Relaxed structures: Fe2Cu3Ge

In Fe2Cu3Ge, every Cu atom was replaced by Zn, Ag or Au. Each began in the structure of Fe2Cu3Ge, and the atoms and the lattice relaxed within its symmetry.

Fe2Cu3Ge (P63/mmc), spin-polarized, relaxed in PBEsol (GPAW):
{"group": "P6_3/mmc", "cell": {"a": 4.718, "c": 7.593}, "sites": [["Cu", "6h", 0.1717, 0.3435, 0.75], ["Fe", "4f", "1/3", "2/3", 0.0649], ["Ge", "2a", 0, 0, 0]]}

Fe2Zn3Ge (P63/mmc), spin-polarized, unstable to distortion according to a learned potential, relaxed in r2SCAN (VASP):
{"group": "P6_3/mmc", "cell": {"a": 4.889, "c": 8.015}, "sites": [["Fe", "4f", "1/3", "2/3", 0.0751], ["Ge", "2a", 0, 0, 0], ["Zn", "6h", 0.1736, 0.3471, 0.75]]}

Fe2Ag3Ge (P63/mmc), spin-polarized, unstable to distortion according to a learned potential, relaxed in r2SCAN (VASP):
{"group": "P6_3/mmc", "cell": {"a": 5.425, "c": 7.845}, "sites": [["Ag", "6h", 0.1723, 0.3446, 0.75], ["Fe", "4f", "1/3", "2/3", 0.0838], ["Ge", "2a", 0, 0, 0]]}

Fe2Au3Ge (P63/mmc), spin-polarized, unstable to distortion according to a learned potential, relaxed in r2SCAN (VASP):
{"group": "P6_3/mmc", "cell": {"a": 5.562, "c": 7.632}, "sites": [["Au", "6h", 0.1737, 0.3474, 0.75], ["Fe", "4f", "1/3", "2/3", 0.0911], ["Ge", "2a", 0, 0, 0]]}

Fe2Au3Ge (P63/mmc), held on the lattice of Fe2Cu3Ge, spin-polarized, relaxed in PBEsol (GPAW):
{"group": "P6_3/mmc", "cell": {"a": 4.718, "c": 7.593}, "sites": [["Au", "6h", 0.1694, 0.3389, 0.75], ["Fe", "4f", "1/3", "2/3", 0.0617], ["Ge", "2a", 0, 0, 0]]}

Fe2Au3Ge (P63/mmc), held on the lattice of Fe2Cu3Ge, spin-polarized, relaxed in r2SCAN (VASP):
{"group": "P6_3/mmc", "cell": {"a": 4.761, "c": 7.624}, "sites": [["Au", "6h", 0.1695, 0.3389, 0.75], ["Fe", "4f", "1/3", "2/3", 0.0623], ["Ge", "2a", 0, 0, 0]]}
